Relaxed point defects in PdSi64 (P-43m)

Each is one defect in a periodic cell, named by the atoms that it adds and removes. Nearby atoms may have rearranged, and its site needn't be the most stable one. Unless it was free, the lattice is the bulk crystal's, which may come from another functional.

One interstitial O atom (OPdSi64, charge -2), loosely relaxed in r2SCAN:
66
Lattice="10.9106 0 0 0 10.9106 0 0 0 10.9106" pbc="T T T"
Si 2.737 0.021 0.019
Si 5.457 8.179 0.003
Pd 0.209 0.103 0.108
Si 0.044 2.719 0.053
Si 4.113 4.134 1.306
Si 9.517 4.08 1.336
Si 4.082 9.551 1.347
Si 6.789 1.371 1.367
Si 1.353 6.813 1.365
Si 6.839 6.822 1.354
Si 9.514 9.535 1.39
Si 1.56 1.555 1.554
Si 0.043 0.053 2.718
Si 8.167 2.728 2.727
Si 5.451 5.482 2.72
Si 10.824 5.474 2.695
Si 2.717 8.208 2.711
Si 8.165 8.186 2.743
Si 5.442 10.895 2.728
Si 2.968 3.053 3.05
Si 4.114 1.311 4.133
Si 9.517 1.338 4.079
Si 1.144 4.104 4.103
O 3.859 4.14 4.124
Si 6.798 4.09 4.089
Si 9.524 6.836 4.101
Si 4.105 6.901 4.068
Si 1.335 9.547 4.078
Si 6.818 9.561 4.094
Si 2.914 5.217 5.214
Si 8.17 5.444 5.443
Si 5.454 8.215 5.449
Si 5.459 2.716 5.485
Si 10.824 2.697 5.473
Si 0.045 8.128 5.46
Si 2.711 10.885 5.452
Si 8.195 10.885 5.459
Si 1.488 6.691 6.691
Si 1.352 1.366 6.811
Si 6.842 1.35 6.825
Si 9.523 4.101 6.835
Si 6.795 6.811 6.808
Si 9.565 9.506 6.797
Si 4.085 9.552 6.826
Si 4.105 4.067 6.895
Si 0.043 5.462 8.128
Si 2.742 8.11 8.108
Si 5.456 0.002 8.179
Si 2.716 2.712 8.205
Si 8.167 2.742 8.187
Si 5.454 5.45 8.21
Si 8.18 8.167 8.165
Si 0.004 10.884 8.164
Si 4.082 1.349 9.549
Si 9.517 1.39 9.536
Si 1.335 4.08 9.544
Si 4.087 6.828 9.549
Si 9.565 6.8 9.505
Si 1.434 9.484 9.482
Si 6.805 9.534 9.534
Si 6.819 4.096 9.557
Si 5.443 2.731 10.89
Si 2.711 5.455 10.881
Si 8.194 5.462 10.885
Si 0.004 8.167 10.883
Si 8.144 10.906 10.906

One interstitial O atom (OPdSi64), loosely relaxed in r2SCAN:
66
Lattice="10.9106 0 0 0 10.9106 0 0 0 10.9106" pbc="T T T"
Si 5.442 2.735 0.003
Si 4.044 4.225 1.201
Si 1.341 1.373 1.327
Si 9.54 4.106 1.345
Si 1.372 6.847 1.339
Si 6.809 1.367 1.385
Si 6.811 6.784 1.359
Si 4.133 9.535 1.372
Si 9.491 9.513 1.436
Si 2.531 3.002 2.474
Si 8.201 2.721 2.714
Si 5.429 5.419 2.7
Si 10.881 5.503 2.687
Si 8.177 8.112 2.736
Si 2.753 8.177 2.711
Si 5.576 10.791 2.747
Si 0.004 10.902 2.752
O 3.735 2.265 3.285
Si 9.555 1.368 4.092
Si 6.809 4.056 4.072
Si 1.283 4.159 4.058
Si 4.107 6.81 4.075
Si 9.557 6.819 4.079
Si 1.394 9.54 4.076
Si 6.902 9.475 4.116
Si 4.37 1.144 4.285
Si 0.014 2.73 5.433
Si 2.747 5.424 5.409
Si 8.184 5.446 5.408
Si 0.029 8.171 5.43
Si 5.485 8.155 5.446
Si 2.752 10.871 5.472
Si 8.235 10.884 5.462
Si 5.58 2.674 5.551
Si 1.4 1.38 6.797
Si 4.118 4.067 6.791
Si 9.555 4.107 6.777
Si 1.388 6.792 6.774
Si 6.846 6.804 6.809
Si 4.143 9.542 6.805
Si 9.594 9.528 6.82
Si 6.904 1.319 6.878
Si 0.043 0.009 8.142
Si 8.179 2.78 8.147
Si 0.003 5.462 8.143
Si 2.79 8.149 8.089
Si 2.752 2.733 8.168
Si 5.471 5.444 8.156
Si 8.207 8.178 8.173
Si 5.489 10.893 8.201
Si 4.115 1.372 9.531
Si 9.501 1.453 9.469
Si 1.369 4.112 9.5
Si 6.81 4.09 9.545
Si 9.567 6.823 9.533
Si 4.131 6.86 9.479
Si 1.485 9.495 9.469
Si 6.856 9.539 9.558
Si 2.71 5.562 10.785
Pd 10.822 10.805 10.765
Si 8.172 0.034 10.909
Si 10.891 2.77 10.855
Si 8.186 5.457 10.883
Si 0.021 8.188 10.885
Si 5.481 8.174 10.899
Si 2.791 10.9 10.898

One interstitial O atom (OPdSi64, charge -1, atomic moments summing to 0.5 μB), loosely relaxed in r2SCAN:
66
Lattice="10.9106 0 0 0 10.9106 0 0 0 10.9106" pbc="T T T"
Si 8.149 5.434 0.006
Si 10.897 8.14 0.014
Si 5.456 8.212 0.001
Si 5.219 2.547 0.304
Si 1.33 1.347 1.334
Si 4.047 4.319 1.348
Si 6.982 1.355 1.377
Si 9.565 4.134 1.374
Si 6.814 6.84 1.356
Si 1.36 6.856 1.395
Si 4.09 9.567 1.365
Si 9.513 9.482 1.493
O 4.313 1.674 1.57
Si 3 2.551 2.505
Si 5.383 0.138 2.661
Si 8.246 2.75 2.747
Si 0.045 5.438 2.747
Si 5.464 5.517 2.74
Si 2.745 8.206 2.738
Si 8.133 8.147 2.784
Si 10.904 10.908 2.774
Si 1.451 3.961 3.961
Si 9.559 1.375 4.135
Si 6.801 4.084 4.076
Si 4.087 6.838 4.118
Si 9.562 6.797 4.091
Si 1.38 9.56 4.118
Si 6.767 9.576 4.057
Si 4.074 1.34 4.217
Si 0.03 2.754 5.44
Si 2.709 5.394 5.383
Si 8.174 5.447 5.446
Si 10.905 8.179 5.449
Si 8.164 10.895 5.438
Si 5.453 2.734 5.48
Si 5.462 8.192 5.464
Si 2.717 10.901 5.525
Si 1.36 1.394 6.831
Si 6.81 1.352 6.811
Si 4.086 4.116 6.815
Si 9.54 4.092 6.807
Si 1.36 6.767 6.759
Si 6.823 6.81 6.834
Si 4.108 9.545 6.83
Si 9.537 9.549 6.811
Si 0.006 0.005 8.135
Si 2.766 8.106 8.088
Si 5.458 0.002 8.193
Si 2.73 2.75 8.178
Si 8.106 2.773 8.159
Si 5.446 5.438 8.214
Si 10.898 5.455 8.17
Si 8.18 8.186 8.19
Si 1.44 9.443 9.442
Si 4.076 1.37 9.516
Si 9.518 1.484 9.47
Si 1.374 4.128 9.548
Si 9.528 6.805 9.549
Si 4.106 6.854 9.532
Si 6.748 4.04 9.613
Si 6.835 9.568 9.56
Pd 10.709 10.68 10.688
Si 10.902 2.779 10.894
Si 2.695 5.567 10.875
Si 2.714 10.86 10.85
Si 8.222 10.907 10.902
